Relaxed crystal structures

Sc2GaSn3 (I41/amd), relaxed in r2SCAN:
{"group": "I4_1/amd", "origin": 2, "cell": {"a": 4.155, "c": 30.686}, "sites": [["Sc", "8e", 0, 0.25, 0.2017], ["Ga", "4a", 0, 0.75, 0.125], ["Sn", "4b", 0, 0.25, 0.375], ["Sn", "8e", 0, 0.25, 0.0349]]}

Sc2GaSn3 (Amm2), relaxed in r2SCAN:
{"group": "Amm2", "cell": {"a": 4.154, "b": 4.267, "c": 15.039}, "sites": [["Sc", "2a", 0, 0, 0.097], ["Sc", "2b", 0.5, 0, 0.911], ["Sn", "2a", 0, 0, 0.7563], ["Sn", "2b", 0.5, 0, 0.2579], ["Ga", "2a", 0, 0, 0.4378], ["Sn", "2b", 0.5, 0, 0.5602]]}
